Relaxed point defects in In3AlO6 (R-3)

Each is one defect in a periodic cell, named by the atoms that it adds and removes. Nearby atoms may have rearranged, and its site needn't be the most stable one. Unless it was free, the lattice is the bulk crystal's, which may come from another functional.

One interstitial Zn atom (Al8In24O48Zn, charge +2), loosely relaxed in r2SCAN:
81
Lattice="0 0 -10.4599 -8.8503 5.1097 -3.4867 8.8503 5.1097 -3.4867" pbc="T T T"
O 0.576 8.858 -16.1
In -1.559 8.28 -15.358
O 2.845 7.841 -14.686
O -0.976 8.921 -13.279
O 3.74 4.058 -13.21
O 0.571 3.704 -12.79
O -1.476 5.325 -12.81
O 0.922 6.326 -12.809
In -3.553 5.646 -12.687
O 7.382 5.293 -12.612
In 5.216 5.604 -12.602
In 2.259 7.973 -12.636
In -6.396 4.733 -11.871
In -1.366 3.399 -11.826
In 2.159 4.792 -11.783
In -0.784 7.136 -11.776
O -5.294 6.484 -11.696
O -2.883 7.484 -11.655
O 3.494 6.468 -11.632
O 2.746 2.726 -11.167
O 5.364 3.836 -11.201
O -3.447 3.897 -11.238
O 0.664 8.709 -11.169
Zn 8.845 5.111 -11.025
Al 4.405 7.673 -10.484
Al -0.001 0.002 -10.404
O -0.986 3.898 -9.804
O -7.246 4.917 -9.79
O 1.643 4.955 -9.724
O -0.646 6.682 -9.716
O -3.873 6.283 -9.323
O 5.016 6.259 -9.322
O 2.921 7.876 -9.303
In -3.113 4.323 -9.202
In 5.775 4.279 -9.151
O 0.891 1.183 -9.128
In 2.245 2.903 -9.116
In 0.817 8.194 -9.091
Al 0.012 5.184 -8.733
Al -8.845 5.111 -8.495
In -0.9 2.322 -8.386
In -5.786 5.976 -8.287
In 3.069 5.956 -8.297
In -2.26 7.34 -8.338
O -2.967 2.397 -8.212
O -5.04 3.984 -8.169
O 3.854 3.962 -8.146
O -0.931 9.02 -8.051
O -1.651 5.285 -7.751
O 0.64 3.658 -7.715
O 7.214 5.292 -7.682
O 0.987 6.481 -7.681
Al 4.44 2.57 -6.997
O -0.636 1.495 -6.306
O -2.88 7.418 -6.317
O -5.462 6.323 -6.228
O 3.468 6.324 -6.237
O 2.911 2.747 -5.835
O -3.503 3.727 -5.837
O 5.359 3.755 -5.817
In 0.817 3.083 -5.664
In -2.185 5.364 -5.715
In 6.687 5.417 -5.606
In 1.39 6.827 -5.629
Al 4.482 7.62 -5.246
In -5.225 4.595 -4.85
In -2.278 2.222 -4.805
In 3.623 4.587 -4.81
O -0.929 3.866 -4.681
O 1.504 4.904 -4.66
O -0.589 6.453 -4.725
O -7.345 4.905 -4.565
O -3.75 6.149 -4.264
O 0.979 1.332 -4.194
O 5.118 6.127 -4.194
Al 0.004 5.091 -3.51
O -4.985 4.019 -2.829
O -2.743 2.33 -2.745
In 1.347 1.722 -2.117
Al 4.357 2.53 -1.759
O -0.575 1.408 -1.078

One interstitial B atom (Al8BIn24O48, charge +3), loosely relaxed in r2SCAN:
81
Lattice="0 0 -10.4599 -8.8503 5.1097 -3.4867 8.8503 5.1097 -3.4867" pbc="T T T"
O 0.544 8.816 -16.275
Al -4.419 7.639 -15.667
In -1.502 8.641 -15.63
O 2.767 7.863 -14.648
B -0.176 7.348 -13.861
O -0.735 8.547 -13.528
O -5.097 4.046 -13.201
O 3.791 4.069 -13.196
O 0.692 6.621 -13.045
O 7.317 5.446 -12.899
O 0.665 3.797 -12.687
O -1.452 5.305 -12.725
In 5.182 5.714 -12.666
In -3.63 5.582 -12.611
In 2.309 8.09 -12.57
In -6.687 4.8 -11.77
In -1.371 3.349 -11.74
In 2.294 4.709 -11.688
O 3.397 6.492 -11.66
O -2.94 7.478 -11.681
O -5.346 6.452 -11.609
In -0.933 7.076 -11.497
O -3.429 3.859 -11.196
O 5.451 3.925 -11.213
O 0.569 8.654 -11.195
O 2.846 2.707 -11.137
Al 0.026 0.066 -10.501
Al 4.402 7.671 -10.431
O -0.992 3.788 -9.699
O 1.622 4.911 -9.713
O -7.208 4.955 -9.674
O -0.647 6.6 -9.584
O 0.912 1.197 -9.274
O 4.961 6.239 -9.316
O -3.83 6.261 -9.313
O 2.895 7.858 -9.288
In 5.689 4.261 -9.16
In 2.234 2.85 -9.093
In -3.059 4.272 -9.124
In 0.815 8.182 -9.073
Al -0.001 5.077 -8.645
In -0.829 2.058 -8.28
In 3.045 5.932 -8.294
In -5.748 5.987 -8.263
In -2.275 7.332 -8.287
O -2.963 2.346 -8.117
O 3.822 3.943 -8.129
O -4.977 3.994 -8.086
O -0.941 9.024 -8.111
O 7.204 5.147 -7.832
O 0.648 3.579 -7.68
O 0.987 6.413 -7.665
O -1.649 5.275 -7.648
Al 4.41 2.554 -6.967
O -2.817 7.423 -6.252
O -0.658 1.461 -6.229
O -5.387 6.337 -6.211
O 3.481 6.331 -6.249
O 2.93 2.771 -5.775
O -3.526 3.701 -5.756
O 5.365 3.742 -5.816
In 0.823 3.056 -5.661
In -2.262 5.371 -5.655
In 6.684 5.411 -5.688
In 1.475 6.862 -5.697
Al 0.073 0.056 -5.14
In -2.264 2.182 -4.842
In -5.243 4.58 -4.784
In 3.626 4.603 -4.809
O -0.942 3.933 -4.676
O -7.341 4.913 -4.65
O 1.47 4.945 -4.644
O -0.562 6.638 -4.542
O 0.98 1.371 -4.169
O -3.724 6.135 -4.199
O 5.079 6.157 -4.247
Al 0.001 4.933 -3.478
O -2.742 2.335 -2.79
In 1.415 1.738 -2.134
Al -4.406 2.548 -1.754
O -0.535 1.412 -1.254

One interstitial Be atom (Al8BeIn24O48, charge +2), loosely relaxed in r2SCAN:
81
Lattice="0 0 -10.4599 -8.8503 5.1097 -3.4867 8.8503 5.1097 -3.4867" pbc="T T T"
O 0.543 8.818 -16.255
In -1.498 8.609 -15.532
O 2.753 7.848 -14.653
Be -0.081 7.42 -13.842
O -0.827 8.691 -13.391
O -5.095 4.049 -13.202
O 3.763 4.08 -13.207
O 7.317 5.41 -12.871
O 0.785 6.505 -12.926
O 0.622 3.764 -12.722
O -1.48 5.303 -12.742
In 5.186 5.69 -12.653
In -3.632 5.593 -12.612
In 2.319 8.055 -12.559
Al 4.406 2.546 -12.189
In -1.38 3.355 -11.757
In -6.682 4.793 -11.775
In 2.225 4.754 -11.741
O -5.352 6.457 -11.617
O 3.437 6.482 -11.63
O -2.935 7.466 -11.649
In -0.898 7.079 -11.547
O 2.806 2.727 -11.167
O -3.444 3.862 -11.187
O 5.413 3.921 -11.211
O 0.604 8.66 -11.175
Al 0.016 0.045 -10.487
O -0.992 3.792 -9.71
O -7.198 4.927 -9.693
O 1.62 4.921 -9.73
O -0.659 6.604 -9.605
O 0.915 1.197 -9.279
O 4.994 6.241 -9.307
O -3.84 6.262 -9.302
O 2.918 7.859 -9.281
In 5.762 4.251 -9.161
In 2.242 2.864 -9.119
In -3.055 4.279 -9.12
In 0.822 8.181 -9.083
Al -8.812 5.108 -8.684
Al 0 5.084 -8.661
In -0.821 2.056 -8.289
In 3.066 5.925 -8.307
In -5.768 5.972 -8.275
In -2.275 7.338 -8.282
O -2.948 2.35 -8.127
O 3.843 3.942 -8.149
O -4.972 3.987 -8.086
O -0.934 9.02 -8.117
O 7.207 5.188 -7.786
O 0.656 3.583 -7.689
O -1.643 5.285 -7.65
O 0.996 6.416 -7.691
Al 4.412 2.556 -6.971
Al -4.422 2.559 -6.94
O 3.464 6.331 -6.251
O -2.829 7.449 -6.251
O -0.659 1.465 -6.243
O -5.402 6.339 -6.222
O 2.925 2.763 -5.789
O -3.505 3.724 -5.76
O 5.355 3.746 -5.808
In 0.815 3.045 -5.656
In 6.681 5.413 -5.677
In 1.431 6.837 -5.701
In -2.219 5.406 -5.631
Al 4.431 7.655 -5.237
In -2.25 2.193 -4.827
In -5.235 4.59 -4.792
In 3.616 4.601 -4.814
O -0.934 3.917 -4.664
O 1.477 4.923 -4.654
O -7.341 4.911 -4.644
O -0.562 6.597 -4.603
O 0.973 1.334 -4.197
O -3.747 6.151 -4.2
O 5.073 6.155 -4.239
Al -0.001 4.985 -3.483
O -2.761 2.341 -2.776
In 1.39 1.73 -2.154
O -0.55 1.406 -1.229

One interstitial S atom (Al8In24O48S, charge -2), loosely relaxed in r2SCAN:
81
Lattice="0 0 -10.4599 -8.8503 5.1097 -3.4867 8.8503 5.1097 -3.4867" pbc="T T T"
Al 4.377 7.676 -15.696
In -1.348 8.518 -15.331
O 2.74 7.774 -14.751
O -3.766 6.184 -14.663
S -0.021 10.201 -14.038
Al 0.004 5.178 -13.912
O -1.501 8.172 -13.254
O -5.082 4.091 -13.223
O 7.294 5.283 -13.075
O 0.953 6.34 -12.768
O 0.602 3.748 -12.737
O -1.503 5.284 -12.703
In 5.239 5.621 -12.674
In -3.619 5.66 -12.592
In 2.357 8 -12.64
Al 4.453 2.597 -12.21
In -1.385 3.373 -11.791
In -6.716 4.802 -11.829
In 2.21 4.817 -11.809
O -5.394 6.508 -11.695
In -0.838 7.062 -11.708
O 3.509 6.481 -11.633
O -2.991 7.367 -11.412
O 5.347 3.971 -11.272
O 2.833 2.786 -11.211
O -3.47 3.87 -11.174
O 0.677 8.695 -11.206
Al 4.48 7.631 -10.426
O 1.655 4.94 -9.78
O -0.993 3.775 -9.738
O -6.402 4.853 -9.734
O -0.613 6.58 -9.707
O 0.928 1.26 -9.579
O 5.011 6.228 -9.279
O 2.943 7.83 -9.252
In 2.248 2.874 -9.184
In 5.748 4.181 -9.158
O -3.824 6.276 -9.215
In -3.079 4.258 -9.106
In 0.856 8.113 -9.123
Al 0.022 5.064 -8.723
In -0.796 2.006 -8.345
In 3.067 5.901 -8.322
In -2.224 7.335 -8.308
O -0.911 9.009 -8.318
O -2.935 2.295 -8.212
In -5.687 5.969 -8.216
O 3.858 3.944 -8.146
O -4.88 3.945 -7.943
O 0.758 3.598 -7.78
O -1.612 5.281 -7.689
O 7.192 5.282 -7.72
O 0.997 6.372 -7.726
Al 4.368 2.53 -6.936
O -0.998 2.273 -6.256
O 3.451 6.326 -6.293
O -2.775 7.469 -6.257
O -5.391 6.397 -6.216
O 0.629 8.789 -6.099
O 2.888 2.771 -5.791
O 5.307 3.761 -5.761
In 0.751 3.159 -5.665
O -3.522 3.772 -5.733
In 1.368 6.843 -5.699
In -2.144 5.421 -5.62
In 6.6 5.424 -5.637
Al 0.008 0.009 -4.857
In -5.238 4.626 -4.815
In 3.577 4.62 -4.835
O -7.344 4.927 -4.83
In -2.319 2.309 -4.733
O 1.488 4.914 -4.659
O -0.515 6.525 -4.736
O -0.975 4.021 -4.449
O 0.984 1.361 -4.229
O 5.021 6.177 -4.239
O 3.743 4.073 -2.808
O -2.843 2.355 -2.733
In 1.397 1.798 -2.148
O -0.591 1.398 -1.343
Al 0.001 0.001 -0.147

One interstitial S atom (Al8In24O48S), loosely relaxed in r2SCAN:
81
Lattice="0 0 -10.4599 -8.8503 5.1097 -3.4867 8.8503 5.1097 -3.4867" pbc="T T T"
O 0.655 8.814 -16.425
In -1.475 8.446 -15.885
Al 4.416 7.656 -15.669
O 2.783 7.846 -14.653
S -0.521 8.179 -13.775
O -5.089 4.056 -13.206
O 7.346 5.378 -12.871
O 0.575 3.666 -12.723
O -1.508 5.237 -12.75
O 0.974 6.181 -12.704
In -3.615 5.596 -12.627
In 5.204 5.63 -12.595
In 2.182 7.981 -12.601
In -1.374 3.333 -11.763
In 2.213 4.74 -11.763
In -6.695 4.765 -11.751
In -0.808 6.957 -11.656
O -5.34 6.449 -11.646
O 3.488 6.464 -11.608
O -2.9 7.485 -11.649
O 5.423 3.855 -11.262
O 2.811 2.699 -11.159
O -3.454 3.856 -11.17
O 0.565 8.72 -11.17
Al 0.056 0.047 -10.49
Al -4.426 7.657 -10.485
Al 4.405 7.645 -10.444
O 7.814 4.557 -9.837
O -0.975 3.729 -9.709
O 1.645 4.894 -9.723
O -7.181 4.986 -9.671
O -0.636 6.562 -9.663
O -3.845 6.213 -9.356
O 0.924 1.189 -9.261
O 4.984 6.249 -9.272
O 2.903 7.853 -9.278
In 5.763 4.276 -9.184
In 2.249 2.858 -9.117
In -3.063 4.212 -9.126
In 0.802 8.163 -9.093
Al 0.02 5.047 -8.68
In -2.269 7.26 -8.392
In -5.753 5.94 -8.295
In 3.05 5.921 -8.289
In -0.803 2.009 -8.221
O 3.859 3.941 -8.153
O -2.924 2.317 -8.102
O -5.008 3.93 -8.133
O -0.962 8.955 -8.065
O 0.699 3.587 -7.695
O -1.646 5.233 -7.702
O 0.99 6.399 -7.695
O 7.223 5.342 -7.612
O -2.912 7.345 -6.376
O -5.404 6.305 -6.231
O 3.455 6.316 -6.231
O -0.631 1.733 -6.137
O 2.953 2.747 -5.812
O -3.522 3.715 -5.781
O 5.365 3.719 -5.811
In 0.845 3.138 -5.621
In -2.167 5.333 -5.64
In 6.657 5.412 -5.6
In 1.407 6.812 -5.641
Al -4.444 7.624 -5.222
Al 0.038 0.175 -5.076
In -2.274 2.225 -4.752
In -5.24 4.583 -4.797
In 3.645 4.563 -4.795
O -0.49 6.324 -4.817
O -7.351 4.918 -4.704
O -0.942 3.868 -4.555
O 1.563 4.869 -4.594
O 1.042 1.391 -4.172
O -3.743 6.124 -4.225
O 5.065 6.13 -4.191
Al 0.022 5.036 -3.462
O -2.817 2.354 -2.71
O 3.767 4.026 -2.748
In 1.397 1.735 -2.148
O -0.557 1.367 -1.201

One interstitial S atom (Al8In24O48S, charge +2), loosely relaxed in r2SCAN:
81
Lattice="0 0 -10.4599 -8.8503 5.1097 -3.4867 8.8503 5.1097 -3.4867" pbc="T T T"
O 0.55 8.837 -16.299
In -1.561 8.643 -15.867
O -0.617 6.841 -14.834
O 2.801 7.857 -14.651
Al 0.052 4.95 -13.818
O -0.989 9.262 -13.75
S -0.189 7.889 -13.609
O -5.101 4.039 -13.204
O 7.311 5.497 -12.942
O 0.594 3.615 -12.716
O -1.495 5.185 -12.731
In 5.161 5.709 -12.655
O 0.985 6.127 -12.667
In -3.625 5.568 -12.62
In 2.273 7.976 -12.574
In -1.379 3.279 -11.736
In 2.233 4.718 -11.723
In -6.689 4.793 -11.74
O -2.9 7.457 -11.682
O -5.338 6.447 -11.628
O 3.488 6.466 -11.595
In -0.868 6.843 -11.533
O 5.414 3.876 -11.292
O 2.821 2.698 -11.155
O -3.437 3.829 -11.187
O 0.568 8.698 -11.225
Al 0.047 0.07 -10.504
Al -4.423 7.662 -10.486
Al 4.416 7.647 -10.43
O -0.985 3.774 -9.7
O 1.639 4.9 -9.691
O -7.19 4.985 -9.672
O -0.63 6.576 -9.576
O 0.924 1.2 -9.28
O -3.84 6.23 -9.343
O 4.994 6.234 -9.291
O 2.894 7.843 -9.286
In 5.76 4.25 -9.215
In 2.253 2.856 -9.108
In -3.065 4.234 -9.128
In 0.804 8.171 -9.105
Al 0.021 5.057 -8.628
In -2.282 7.283 -8.352
In -0.81 2.049 -8.253
In 3.059 5.916 -8.296
In -5.756 5.961 -8.296
O 3.869 3.933 -8.163
O -2.929 2.344 -8.099
O -4.992 3.954 -8.115
O -0.96 8.967 -8.056
O 7.229 5.214 -7.796
O 0.677 3.575 -7.68
O -1.643 5.252 -7.644
O 0.984 6.414 -7.643
O -2.873 7.363 -6.321
O -0.639 1.603 -6.174
O -5.396 6.299 -6.23
O 3.463 6.319 -6.246
O 2.937 2.782 -5.796
O -3.531 3.697 -5.758
O 5.366 3.721 -5.824
In 6.677 5.376 -5.696
In 1.454 6.889 -5.654
In 0.826 3.131 -5.636
In -2.266 5.366 -5.637
Al -4.462 7.631 -5.227
Al 4.437 7.643 -5.236
Al 0.077 0.146 -5.135
In -2.254 2.214 -4.811
In -5.251 4.562 -4.788
In 3.611 4.596 -4.815
O -7.349 4.887 -4.667
O -0.94 4.034 -4.647
O 1.439 4.989 -4.643
O 1.008 1.405 -4.186
O -3.747 6.125 -4.215
O 5.07 6.133 -4.245
O -2.771 2.31 -2.776
O 3.751 4.045 -2.772
In 1.414 1.702 -2.153
O -0.55 1.341 -1.268

One interstitial S atom (Al8In24O48S, charge +4), loosely relaxed in r2SCAN:
81
Lattice="0 0 -10.4599 -8.8503 5.1097 -3.4867 8.8503 5.1097 -3.4867" pbc="T T T"
O 0.574 8.793 -16.342
In -1.452 8.384 -15.597
O 2.762 7.969 -14.689
O 5.036 6.183 -14.633
O -0.831 9.106 -13.337
O 3.769 4.072 -13.183
O 7.327 5.326 -12.852
O 0.587 3.732 -12.774
O -1.49 5.296 -12.83
O 0.908 6.339 -12.786
In -3.577 5.647 -12.686
In 5.219 5.619 -12.604
In 2.289 7.918 -12.641
Al -4.424 2.559 -12.186
Al 4.426 2.555 -12.185
In -6.537 4.773 -12.111
In -1.379 3.387 -11.85
In 2.175 4.789 -11.755
O -5.318 6.453 -11.668
In -0.782 6.982 -11.679
O -2.831 7.522 -11.689
O 3.507 6.471 -11.614
O 5.516 3.845 -11.204
O -3.456 3.919 -11.235
O 2.835 2.77 -11.144
O 0.652 8.639 -11.13
Al 4.415 7.668 -10.477
O -0.983 3.885 -9.834
O -7.479 4.953 -9.836
O 1.642 4.923 -9.697
O -0.624 6.624 -9.67
O 0.948 1.214 -9.368
O -3.841 6.284 -9.343
O 5.033 6.264 -9.298
O 2.936 7.847 -9.288
In -3.103 4.301 -9.199
In 5.713 4.28 -9.156
In 2.257 2.893 -9.117
In 0.847 8.113 -9.018
Al -0.002 5.111 -8.699
In -0.864 2.177 -8.623
In -2.243 7.334 -8.363
In 3.059 5.944 -8.267
O -2.929 2.391 -8.183
O -5.098 4.01 -8.201
In -5.653 6.056 -8.191
O -0.933 9.015 -8.154
O 3.849 3.95 -8.128
Al -8.843 5.109 -7.981
O 0.573 3.522 -7.718
O -1.666 5.268 -7.748
O 0.979 6.38 -7.658
O 7.164 5.338 -7.646
S -0.003 0.001 -7.044
Al 4.433 2.565 -6.991
O -0.558 1.278 -6.371
O -2.871 7.428 -6.348
O 3.441 6.341 -6.209
O -5.424 6.37 -6.183
O -3.52 3.753 -5.857
O 2.908 2.73 -5.812
O 5.327 3.756 -5.803
In 0.851 3.135 -5.669
In -2.173 5.384 -5.713
In 1.376 6.822 -5.63
In 6.603 5.433 -5.536
In -5.229 4.612 -4.876
In 3.618 4.602 -4.781
In -2.412 2.296 -4.707
O -0.921 3.802 -4.715
O -7.339 4.908 -4.668
O -0.604 6.489 -4.697
O 1.496 4.914 -4.641
O -3.729 6.144 -4.262
O 1.043 1.357 -4.159
Al 0.003 5.101 -3.505
O -4.998 4.022 -2.86
O -2.803 2.34 -2.699
In 1.401 1.79 -2.046
O -0.579 1.413 -1.179
Al -0.001 0.002 -0.058

One interstitial S atom (Al8In24O48S, charge +1, atomic moments summing to 0.8 μB), loosely relaxed in r2SCAN:
81
Lattice="0 0 -10.4599 -8.8503 5.1097 -3.4867 8.8503 5.1097 -3.4867" pbc="T T T"
O 0.604 8.823 -16.354
In -1.487 8.48 -15.872
Al 4.425 7.649 -15.675
O 2.789 7.848 -14.647
S -0.381 8.1 -13.69
O -1.001 9.59 -13.483
O -5.104 4.045 -13.201
O 3.774 4.041 -13.199
O 7.339 5.397 -12.879
O -1.511 5.224 -12.752
O 0.583 3.665 -12.726
O 0.956 6.197 -12.71
In -3.626 5.586 -12.624
In 5.205 5.648 -12.613
In 2.232 7.982 -12.581
In -1.376 3.317 -11.758
In 2.207 4.742 -11.754
In -6.686 4.779 -11.74
O -2.897 7.477 -11.662
O -5.341 6.454 -11.638
O 3.49 6.456 -11.606
In -0.835 6.915 -11.609
O 5.493 3.82 -11.269
O 2.822 2.713 -11.159
O -3.445 3.849 -11.181
O 0.549 8.708 -11.197
Al 0.049 0.06 -10.487
Al -4.427 7.662 -10.485
Al 4.412 7.644 -10.44
O -0.976 3.741 -9.708
O 1.638 4.901 -9.715
O -7.182 4.982 -9.664
O -0.633 6.571 -9.63
O -3.845 6.216 -9.359
O 0.924 1.194 -9.264
O 4.988 6.24 -9.284
O 2.896 7.846 -9.285
In 5.769 4.273 -9.18
In 2.248 2.86 -9.117
In -3.062 4.216 -9.129
In 0.801 8.163 -9.093
Al 0.017 5.054 -8.662
In -2.281 7.262 -8.376
In 3.053 5.92 -8.289
In -5.749 5.951 -8.288
In -0.804 2.022 -8.229
O 3.861 3.939 -8.16
O -2.925 2.321 -8.102
O -4.998 3.94 -8.122
O -0.966 8.954 -8.045
O 0.69 3.587 -7.69
O -1.647 5.234 -7.686
O 7.218 5.288 -7.692
O 0.99 6.406 -7.669
O -2.915 7.344 -6.365
O -5.413 6.302 -6.224
O 3.461 6.315 -6.232
O -0.634 1.694 -6.143
O 2.95 2.765 -5.796
O -3.532 3.705 -5.769
O 5.367 3.72 -5.816
In 0.841 3.132 -5.626
In -2.215 5.342 -5.649
In 6.666 5.399 -5.638
In 1.425 6.835 -5.64
Al -4.445 7.616 -5.223
Al 0.046 0.176 -5.12
In -2.269 2.228 -4.777
In -5.251 4.571 -4.791
In 3.637 4.581 -4.794
O -0.563 6.45 -4.752
O -7.358 4.901 -4.683
O -0.937 3.924 -4.604
O 1.517 4.915 -4.609
O 1.03 1.394 -4.173
O -3.753 6.117 -4.219
O 5.076 6.13 -4.208
Al 0.016 5.024 -3.435
O -2.797 2.336 -2.737
In 1.401 1.725 -2.144
O -0.556 1.359 -1.226

One interstitial S atom (Al8In24O48S, charge +3, atomic moments summing to 0.8 μB), loosely relaxed in r2SCAN:
81
Lattice="0 0 -10.4599 -8.8503 5.1097 -3.4867 8.8503 5.1097 -3.4867" pbc="T T T"
O 0.531 8.807 -16.254
In -1.61 8.632 -15.975
O -0.674 6.894 -14.764
O 2.802 7.856 -14.635
Al 0.046 4.955 -13.819
S -0.114 7.959 -13.751
O -0.993 9.205 -13.757
O -5.103 4.031 -13.196
O 7.321 5.508 -12.925
O 0.605 3.638 -12.717
O -1.478 5.225 -12.724
In 5.16 5.716 -12.651
O 0.949 6.193 -12.678
In -3.609 5.569 -12.629
In 2.313 7.987 -12.543
In -1.369 3.289 -11.736
In 2.225 4.725 -11.724
In -6.659 4.795 -11.737
O -2.851 7.471 -11.709
O -5.317 6.451 -11.634
O 3.481 6.463 -11.592
In -0.828 6.88 -11.539
O 5.429 3.868 -11.303
O -3.427 3.835 -11.195
O 0.52 8.667 -11.235
O 2.816 2.701 -11.15
Al 0.05 0.08 -10.487
Al -4.423 7.662 -10.486
Al 4.42 7.644 -10.423
O -0.978 3.768 -9.701
O -7.217 4.942 -9.66
O 1.637 4.9 -9.695
O -0.626 6.575 -9.575
O -3.848 6.223 -9.362
O 0.936 1.181 -9.26
O 4.99 6.228 -9.294
O 2.883 7.843 -9.294
In 5.725 4.25 -9.218
In 2.249 2.852 -9.106
In -3.06 4.229 -9.137
In 0.795 8.163 -9.078
Al 0.021 5.05 -8.632
In -2.289 7.267 -8.377
In 3.06 5.912 -8.308
In -5.751 5.971 -8.284
In -0.808 2.055 -8.243
O 3.866 3.925 -8.161
O -2.933 2.344 -8.096
O -4.981 3.966 -8.098
O -0.979 8.957 -8.007
O 7.219 5.205 -7.802
O 0.678 3.573 -7.676
O -1.647 5.244 -7.657
O 0.989 6.408 -7.645
O -2.916 7.325 -6.351
O 3.491 6.315 -6.255
O -0.635 1.588 -6.165
O -5.411 6.288 -6.216
O 2.932 2.781 -5.79
O 5.37 3.717 -5.831
O -3.541 3.675 -5.744
In -2.298 5.339 -5.669
In 6.68 5.375 -5.69
In 1.508 6.892 -5.686
In 0.822 3.141 -5.632
Al -4.476 7.622 -5.22
Al 4.457 7.643 -5.235
Al 0.072 0.157 -5.099
In -2.253 2.206 -4.806
In -5.262 4.553 -4.779
In 3.617 4.592 -4.809
O -7.361 4.871 -4.651
O -0.945 4.055 -4.649
O 1.43 5.022 -4.64
O 1.014 1.403 -4.174
O -3.745 6.114 -4.22
O 5.078 6.13 -4.244
O -2.75 2.315 -2.77
O 3.742 4.051 -2.764
In 1.412 1.703 -2.138
O -0.544 1.342 -1.263
